Relaxed surfaces of Lu2GeO5 (C2/c)

Miller indices refer to the conventional cell with roughly a = 14.6 Å, b = 6.7 Å, c = 10.2 Å, beta = 121.8°. A slab's termination, or an adsorbate's site, needn't be the most stable one. Unless it was free, the lattice is the bulk crystal's, which may come from another functional.

A (10-1) slab (12 Ge, 24 Lu and 60 O atoms), relaxed in r2SCAN+rVV10:
96
Lattice="6.6775 0 0 0 12.6856 0 0 0 29.84" pbc="T T F"
O 6.143 5.177 7.541
O 3.873 11.52 7.541
O 5.1 2.339 7.671
O 4.916 8.682 7.671
Lu 5.178 0.338 8.264
Lu 4.838 6.68 8.264
Ge 5.834 3.711 8.415
Ge 4.182 10.054 8.415
O 2.807 6.252 8.561
O 0.532 12.595 8.561
O 0.573 3.213 9.353
Lu 2.502 4.298 9.414
O 2.766 9.556 9.353
Lu 0.836 10.641 9.414
O 4.695 4.391 9.639
O 5.321 10.734 9.639
O 2.855 2.118 9.983
O 0.484 8.461 9.983
Lu 0.893 1.187 10.275
Lu 2.446 7.53 10.275
O 5.363 0.911 10.41
O 4.653 7.254 10.41
Ge 3.985 1.678 11.228
O 2.576 5.382 11.18
Ge 6.031 8.021 11.228
O 0.763 11.725 11.18
Lu 4.942 5.107 11.728
Lu 5.074 11.45 11.728
O 3.427 0.24 12.032
O 6.589 6.583 12.032
O 4.368 2.991 12.274
O 5.649 9.334 12.274
O 1.037 1.482 12.505
O 2.302 7.825 12.505
O 0.082 4.227 12.776
O 3.257 10.57 12.776
Lu 1.701 5.725 13.106
Lu 1.637 12.068 13.106
Ge 0.64 2.785 13.575
O 3.964 5.385 13.606
Ge 2.699 9.128 13.575
O 6.053 11.728 13.606
Lu 4.171 3.261 14.449
Lu 5.845 9.603 14.449
O 1.975 3.489 14.499
O 1.363 9.832 14.499
O 6.163 2.317 14.788
O 3.853 8.659 14.788
O 3.853 1.154 15.052
O 6.163 7.497 15.052
O 1.975 6.324 15.341
O 1.363 12.667 15.341
Lu 5.845 0.211 15.391
Lu 4.171 6.553 15.391
O 3.964 4.429 16.234
O 6.053 10.772 16.234
Ge 2.699 0.686 16.265
Ge 0.64 7.029 16.265
Lu 1.701 4.089 16.734
Lu 1.637 10.432 16.734
O 0.082 5.587 17.064
O 3.257 11.93 17.064
O 2.302 1.989 17.335
O 1.037 8.331 17.335
O 5.649 0.48 17.566
O 4.368 6.823 17.566
O 6.589 3.231 17.808
O 3.427 9.574 17.808
Lu 4.942 4.707 18.112
Lu 5.074 11.05 18.112
Ge 6.031 1.793 18.612
Ge 3.985 8.136 18.612
O 2.576 4.432 18.66
O 0.763 10.775 18.66
O 4.653 2.56 19.43
O 5.363 8.903 19.43
Lu 2.446 2.284 19.565
Lu 0.893 8.627 19.565
O 0.484 1.353 19.857
O 2.855 7.696 19.857
O 4.695 5.423 20.201
O 5.321 11.766 20.201
Lu 2.502 5.516 20.426
Lu 0.836 11.859 20.426
O 2.766 0.258 20.487
O 0.573 6.601 20.487
O 2.807 3.562 21.279
O 0.532 9.905 21.279
Ge 5.834 6.102 21.425
Ge 4.182 12.445 21.425
Lu 4.838 3.134 21.576
Lu 5.178 9.476 21.576
O 4.916 1.132 22.169
O 5.1 7.475 22.169
O 6.143 4.637 22.299
O 3.873 10.979 22.299

A (110) slab (8 Ge, 16 Lu and 40 O atoms), relaxed in r2SCAN+rVV10:
64
Lattice="8.0696 0 0 -3.1594 8.9119 0 0 0 26.058" pbc="T T F"
O 7.28 0.218 7.415
O 1.431 4.4 7.848
O 2.101 1.458 7.901
O -1.512 7.259 7.972
O 6.089 3.815 8.181
Ge 4.918 7.84 8.186
Lu -0.376 5.228 8.547
Lu -0.023 8.735 8.635
Ge 1.827 2.958 8.705
O 3.999 6.438 8.673
Lu 6.598 1.824 8.79
O 4.99 0.489 9.431
O 0.711 6.829 9.596
O 0.303 2.812 9.676
Lu 4.801 4.586 9.717
O 3.182 3.127 9.837
O 4.609 8.719 9.963
Lu 2.64 7.414 10.16
O -1.32 5.257 10.545
O 2.447 0.128 10.652
O 5.779 2.714 10.769
Ge 0.804 0.11 11.303
Lu 4.056 1.651 11.303
O 3.627 5.774 11.28
Lu -0.477 3.409 11.634
Lu -0.311 6.735 11.734
O 1.606 7.986 12.015
O 0.997 4.989 12.077
O 0.483 1.517 12.226
Ge 2.689 4.873 12.431
O -2.192 7.711 12.43
O 3.221 3.233 12.636
O 4.63 1.334 13.422
O -1.186 5.767 13.628
Ge 2.002 8.605 13.627
O -0.702 3.05 13.832
O 3.085 5.492 14.043
O 3.694 8.49 13.981
Lu 5.002 6.744 14.324
Lu 0.258 1.158 14.424
Lu 3.794 2.916 14.755
Ge -1.023 4.457 14.755
O 1.065 7.705 14.778
O 2.071 1.853 15.289
O 5.404 4.439 15.406
O -2.059 8.221 15.513
Lu 2.051 6.065 15.898
O 0.082 4.76 16.095
O 4.669 1.439 16.221
Lu -0.109 8.893 16.341
O -0.522 1.755 16.382
O 3.98 6.649 16.462
O 2.861 4.078 16.627
Lu 1.253 2.743 17.268
Ge 6.024 1.609 17.353
Lu 4.714 4.743 17.423
O 0.693 7.04 17.385
Lu 5.068 8.25 17.511
O 1.762 0.752 17.877
Ge -0.226 5.638 17.872
O -1.866 6.22 18.086
O 6.42 0.167 18.21
O 5.749 3.109 18.158
O 0.571 4.349 18.643

A (001) slab (8 Ge, 16 Lu and 40 O atoms), relaxed in r2SCAN+rVV10:
64
Lattice="6.6775 0 0 -3.3388 7.3465 0 0 0 34.4775" pbc="T T F"
O 5.921 1.128 8.101
O 2.028 1.956 9.119
Ge 0.598 0.88 9.164
Lu 4.317 1.713 9.398
O -2.139 6.631 9.471
O 3.906 3.598 10.105
O -0.259 1.545 10.622
Lu 1.758 3.581 10.599
O 3.874 0.524 11.142
Lu -2.001 5.3 11.051
O -0.103 4.23 11.732
O 2.557 5.385 11.659
Lu 5.825 0.185 12.22
Ge 2.733 0.933 12.407
O 2.256 2.612 12.41
O -1.994 7.205 12.434
Ge -0.617 3.601 13.309
O -2.012 4.649 13.545
O 5.678 1.927 13.552
Lu 2.49 4.474 13.719
O 3.468 0.374 13.878
O 2.736 6.515 14.264
O 0.503 4.07 14.571
Lu -1.658 6.603 14.77
Lu 5.129 0.706 15.397
O 2.879 3.257 15.518
O 0.744 0.799 15.955
O 0.086 6.852 16.214
Lu 0.907 2.875 16.467
O 5.401 2.65 16.611
O -2.238 5.428 16.617
Ge 4.026 3.753 16.733
Ge 0.687 6.29 17.745
O 5.401 0.047 17.866
O 1.101 4.616 17.861
Lu -2.432 7.168 18.01
O 3.425 3.191 18.263
O 0.744 1.898 18.523
O -0.459 6.786 18.959
Lu 5.129 1.991 19.081
Lu 1.681 3.44 19.707
O 3.842 5.973 19.906
O -0.603 3.529 20.214
O 3.468 2.323 20.599
Lu -0.849 5.569 20.758
O 5.678 0.77 20.926
O 1.326 5.394 20.933
Ge 2.722 6.442 21.168
O 1.345 2.838 22.044
O 2.256 0.084 22.067
Ge 2.733 1.764 22.071
Lu -0.853 2.512 22.258
O 3.236 5.813 22.746
O -0.782 4.659 22.819
O 3.874 2.173 23.335
Lu 1.338 4.743 23.426
O -0.259 1.152 23.856
Lu -1.581 6.463 23.878
O 0.567 6.446 24.373
O 1.199 3.412 25.006
Lu 4.317 0.984 25.079
Ge 0.598 1.817 25.313
O 2.028 0.74 25.358
O 5.921 1.569 26.377

A (101) slab (16 Ge, 32 Lu and 80 O atoms), relaxed in r2SCAN+rVV10:
128
Lattice="6.6775 0 0 0 21.8611 0 0 0 27.2231" pbc="T T F"
O 3.064 4.442 7.782
O 0.275 15.373 7.782
O 6.017 0.317 8.277
O 3.999 11.247 8.277
O 0.977 2.835 8.733
O 2.362 13.766 8.733
O 5.736 5.087 8.834
O 4.28 16.017 8.834
O 2.083 0.136 8.9
O 0.742 7.074 8.939
O 1.255 11.067 8.9
O 2.597 18.004 8.939
Ge 0.62 1.21 9.037
Ge 4.228 4.208 9.016
Lu 1.309 4.908 9.017
Ge 2.719 12.141 9.037
Ge 5.789 15.138 9.016
Lu 2.03 15.839 9.017
Lu 4.201 0.442 9.307
Lu 5.815 11.373 9.307
Lu 1.454 8.938 9.447
Lu 1.885 19.868 9.447
Lu 5.277 7.092 9.546
Lu 4.739 18.023 9.546
O 4.455 2.608 9.776
O 5.989 9.208 9.768
O 5.562 13.539 9.776
O 4.027 20.138 9.768
O 3.442 5.337 10.21
O 6.574 16.268 10.21
O 3.373 8.269 10.413
O 6.643 19.2 10.413
O 0.222 1.127 10.798
O 3.116 12.058 10.798
O 0.978 4.774 11.27
O 2.361 15.705 11.27
O 4.003 0.411 11.504
O 6.013 11.341 11.504
O 5.82 7.039 11.602
O 4.196 17.969 11.602
O 1.34 9.427 11.726
O 1.999 20.357 11.726
Lu 5.183 2.224 11.853
Lu 4.834 13.155 11.853
Lu 5.795 9.253 11.997
Lu 4.221 20.184 11.997
Ge 2.75 8.39 12.057
Ge 0.589 19.32 12.057
Lu 1.857 0.883 12.213
Ge 6.401 5.494 12.23
Lu 1.482 11.814 12.213
Ge 3.616 16.425 12.23
O 5.073 4.369 12.275
Lu 2.934 4.785 12.267
O 4.943 15.3 12.275
Lu 0.404 15.716 12.267
O 3.004 2.64 12.664
O 0.335 13.57 12.664
O 2.399 6.913 12.885
O 0.94 17.844 12.885
O 3.84 9.328 13.033
O 6.176 20.258 13.033
O 0.118 1.735 13.306
O 3.221 12.666 13.306
O 0.118 5.667 13.917
O 3.221 16.598 13.917
O 6.176 9.005 14.19
O 3.84 19.935 14.19
O 2.399 0.489 14.338
O 0.94 11.419 14.338
O 3.004 4.762 14.559
O 0.335 15.693 14.559
O 5.073 3.033 14.948
O 4.943 13.964 14.948
Ge 6.401 1.908 14.993
Lu 2.934 2.617 14.956
Lu 1.857 6.519 15.011
Ge 3.616 12.839 14.993
Lu 0.404 13.547 14.956
Lu 1.482 17.45 15.011
Lu 4.221 9.079 15.226
Ge 0.589 9.943 15.166
Lu 5.795 20.01 15.226
Ge 2.75 20.873 15.166
Lu 5.183 5.178 15.37
Lu 4.834 16.108 15.37
O 1.999 8.906 15.497
O 1.34 19.837 15.497
O 5.82 0.363 15.621
O 4.196 11.294 15.621
O 4.003 6.991 15.719
O 6.013 17.922 15.719
O 0.978 2.628 15.953
O 2.361 13.558 15.953
O 0.222 6.275 16.425
O 3.116 17.205 16.425
O 6.643 10.063 16.81
O 3.373 20.994 16.81
O 3.442 2.065 17.013
O 6.574 12.995 17.013
O 4.455 4.794 17.447
O 5.562 15.725 17.447
O 4.027 9.125 17.455
O 5.989 20.056 17.455
Lu 5.277 0.31 17.677
Lu 4.739 11.24 17.677
Lu 1.885 9.395 17.777
Lu 1.454 20.326 17.777
Lu 4.201 6.96 17.916
Lu 5.815 17.891 17.916
Lu 1.309 2.494 18.206
Ge 4.228 3.194 18.207
Ge 0.62 6.192 18.186
Lu 2.03 13.424 18.206
Ge 5.789 14.125 18.207
Ge 2.719 17.122 18.186
O 0.742 0.328 18.284
O 2.083 7.266 18.323
O 2.597 11.259 18.284
O 1.255 18.197 18.323
O 5.736 2.315 18.389
O 4.28 13.246 18.389
O 0.977 4.567 18.49
O 2.362 15.497 18.49
O 6.017 7.085 18.947
O 3.999 18.016 18.947
O 3.064 2.96 19.442
O 0.275 13.89 19.442

A (110) slab (12 Ge, 24 Lu and 60 O atoms), relaxed in r2SCAN+rVV10 with the first 42 atoms held:
96
Lattice="8.0696 0 0 -3.1594 8.9119 0 0 0 31.9435" pbc="T T F"
O 0.76 1.669 12.245
O 1.003 4.952 12.154
Ge 2.695 4.915 12.504
O -2.115 7.819 12.545
O 3.496 3.365 12.553
O 4.355 1.202 13.506
O -1.263 5.66 13.513
Ge 1.996 8.564 13.554
O -0.979 2.897 13.813
O 3.688 8.526 13.904
O 3.122 5.438 14.138
Lu 5.022 6.75 14.347
Lu 0.299 1.172 14.383
Ge -0.994 4.402 14.693
O 1.08 7.572 14.657
Lu 3.856 3.06 14.754
O 2.085 1.973 15.266
O 5.505 4.51 15.497
O -2.052 8.264 15.485
O 0.367 4.548 15.748
Lu 3.078 0.052 15.977
Lu 2.01 6.037 15.967
O 4.721 1.541 16.195
O -0.417 1.579 16.447
O 3.98 6.737 16.458
O 3.003 4.116 16.677
Lu 1.232 3.029 17.189
Ge 6.082 1.687 17.251
O 0.849 7.429 17.286
Lu 4.789 4.917 17.561
Lu 4.977 8.251 17.596
O 1.966 0.651 17.805
O -1.76 6.474 18.04
O 6.067 3.192 18.131
O 6.351 0.429 18.43
O 0.733 4.887 18.438
Ge -0.067 6.437 18.389
Ge 2.393 1.174 19.44
O 1.592 2.724 19.391
O 4.044 7.182 19.399
O 4.328 4.419 19.698
O 4.085 1.137 19.789
O 7.269 0.183 7.471
O 1.414 4.372 7.822
O 2.037 1.421 7.936
O -1.505 7.232 7.968
O 6.034 3.81 8.238
Ge 4.944 7.825 8.225
Lu -0.389 5.184 8.572
Lu -0.027 8.713 8.62
Ge 1.805 2.946 8.71
O 4.041 6.421 8.728
Lu 6.581 1.822 8.821
O 4.97 0.482 9.402
O 0.707 6.794 9.595
O 0.273 2.869 9.683
O 3.161 3.104 9.839
Lu 4.776 4.572 9.807
Lu 2.638 7.427 10.125
O 4.618 8.756 10.051
O 2.46 0.079 10.638
O -1.333 5.244 10.58
O 5.794 2.631 10.799
Lu 4.02 1.63 11.315
O 3.59 5.861 11.343
Ge 0.852 0.175 11.356
Lu -0.509 3.413 11.669
Lu -0.312 6.728 11.74
O 1.6 8.008 11.942
O 0.329 6.993 20.002
Lu 2.24 8.273 20.204
Lu 5.597 2.676 20.275
O 1.498 0.227 20.601
Lu 1.068 4.459 20.628
Ge 4.236 5.914 20.587
O -0.706 3.458 21.145
O 2.628 6.009 21.306
O 6.421 0.845 21.363
Lu -0.71 7.574 21.819
O 5.38 6.245 21.893
Lu 0.312 1.517 22.136
O 1.927 2.985 22.104
O 4.815 3.22 22.261
O 1.221 8.207 22.348
O 0.117 5.607 22.542
Lu -1.493 4.267 23.123
Ge 3.283 3.143 23.234
O -2.112 8.58 23.216
Lu 1.955 6.288 23.323
Lu 5.477 0.905 23.372
O 7.123 2.279 23.705
Ge 5.055 7.176 23.719
O 3.051 4.668 24.007
O 3.433 7.769 23.976
O 3.674 1.717 24.121
O 5.888 5.906 24.472

A (10-1) slab (20 Ge, 40 Lu and 100 O atoms), relaxed in r2SCAN+rVV10 with the first 60 atoms held:
160
Lattice="6.6775 0 0 0 12.6856 0 0 0 39.8334" pbc="T T F"
Lu 5.779 0.188 15.414
O 2.029 6.288 15.356
Lu 4.237 6.531 15.414
O 1.31 12.63 15.356
Ge 2.693 0.683 16.173
O 4.015 4.419 16.235
Ge 0.646 7.026 16.173
O 6.001 10.762 16.235
Lu 1.726 4.127 16.702
Lu 1.612 10.47 16.702
O 0.004 5.566 16.883
O 3.334 11.909 16.883
O 2.292 1.996 17.223
O 1.046 8.339 17.223
O 5.631 0.517 17.613
O 4.385 6.86 17.613
O 6.673 3.291 17.954
O 3.343 9.633 17.954
Lu 4.951 4.73 18.135
Lu 5.065 11.072 18.135
O 2.663 4.438 18.601
O 0.676 10.781 18.601
Ge 6.032 1.831 18.663
Ge 3.985 8.174 18.663
Lu 2.44 2.326 19.422
Lu 0.899 8.669 19.422
O 4.649 2.569 19.481
O 5.368 8.912 19.481
O 2.86 0.204 19.927
O 0.479 1.352 19.906
O 0.479 6.547 19.927
O 2.86 7.695 19.906
O 4.649 5.33 20.353
Lu 2.44 5.573 20.411
O 5.368 11.673 20.353
Lu 0.899 11.916 20.411
O 2.663 3.462 21.232
Ge 6.032 6.069 21.17
O 0.676 9.804 21.232
Ge 3.985 12.411 21.17
Lu 4.951 3.17 21.699
Lu 5.065 9.512 21.699
O 6.673 4.609 21.88
O 3.343 10.952 21.88
O 4.385 1.039 22.22
O 5.631 7.382 22.22
O 2.292 5.903 22.61
O 1.046 12.246 22.61
O 0.004 2.333 22.95
O 3.334 8.676 22.95
Lu 1.726 3.772 23.131
Lu 1.612 10.115 23.131
O 4.015 3.48 23.598
O 6.001 9.823 23.598
Ge 0.646 0.874 23.66
Ge 2.693 7.216 23.66
Lu 4.237 1.369 24.419
Lu 5.779 7.712 24.419
O 2.029 1.612 24.477
O 1.31 7.955 24.477
O 6.143 5.161 7.55
O 3.873 11.504 7.55
O 5.116 2.316 7.679
O 4.9 8.659 7.679
Lu 5.195 0.314 8.268
Lu 4.821 6.657 8.268
Ge 5.829 3.697 8.425
Ge 4.188 10.04 8.425
O 2.786 6.251 8.579
O 0.553 12.594 8.579
O 0.554 3.212 9.393
Lu 2.484 4.297 9.427
O 2.785 9.555 9.393
Lu 0.855 10.64 9.427
O 4.678 4.39 9.63
O 5.338 10.733 9.63
O 2.85 2.126 9.979
O 0.488 8.469 9.979
Lu 0.898 1.18 10.299
Lu 2.441 7.523 10.299
O 5.366 0.895 10.413
O 4.651 7.238 10.413
Ge 3.979 1.663 11.216
O 2.591 5.366 11.201
Ge 6.037 8.006 11.216
O 0.748 11.709 11.201
Lu 4.951 5.096 11.722
Lu 5.065 11.438 11.722
O 3.385 0.209 11.966
O 6.632 6.552 11.966
O 4.382 2.969 12.265
O 5.634 9.312 12.265
O 1.029 1.481 12.534
O 2.31 7.824 12.534
O 0.053 4.229 12.847
O 3.286 10.572 12.847
Lu 1.716 5.712 13.117
Lu 1.623 12.055 13.117
Ge 0.641 2.777 13.614
O 3.987 5.392 13.609
Ge 2.698 9.12 13.614
O 6.029 11.735 13.609
Lu 4.205 3.272 14.433
Lu 5.811 9.615 14.433
O 2.002 3.503 14.485
O 1.337 9.846 14.485
O 6.182 2.304 14.85
O 3.834 8.647 14.85
O 3.818 1.152 14.933
O 6.198 7.495 14.933
O 6.198 0.404 24.9
O 3.818 6.747 24.9
O 6.182 5.595 24.984
O 3.834 11.938 24.984
O 2.002 4.396 25.348
O 1.337 10.739 25.348
Lu 4.205 4.627 25.4
Lu 5.811 10.97 25.4
O 3.987 2.507 26.224
Ge 0.641 5.122 26.219
O 6.029 8.85 26.224
Ge 2.698 11.465 26.219
Lu 1.716 2.187 26.716
Lu 1.623 8.53 26.716
O 0.053 3.671 26.986
O 3.286 10.013 26.986
O 2.31 0.076 27.3
O 1.029 6.418 27.3
O 4.382 4.93 27.569
O 5.634 11.273 27.569
O 6.632 1.347 27.868
O 3.385 7.69 27.868
Lu 4.951 2.804 28.111
Lu 5.065 9.146 28.111
O 2.591 2.533 28.633
Ge 3.979 6.236 28.618
O 0.748 8.876 28.633
Ge 6.037 12.579 28.618
O 4.651 0.661 29.42
O 5.366 7.004 29.42
Lu 2.441 0.376 29.535
Lu 0.898 6.719 29.535
O 2.85 5.773 29.855
O 0.488 12.116 29.855
O 4.678 3.509 30.203
O 5.338 9.852 30.203
Lu 2.484 3.603 30.406
O 0.554 4.687 30.44
Lu 0.855 9.945 30.406
O 2.785 11.03 30.44
O 2.786 1.648 31.254
O 0.553 7.991 31.254
Ge 5.829 4.202 31.408
Ge 4.188 10.545 31.408
Lu 4.821 1.243 31.565
Lu 5.195 7.586 31.565
O 5.116 5.583 32.155
O 4.9 11.926 32.155
O 6.143 2.739 32.283
O 3.873 9.081 32.283
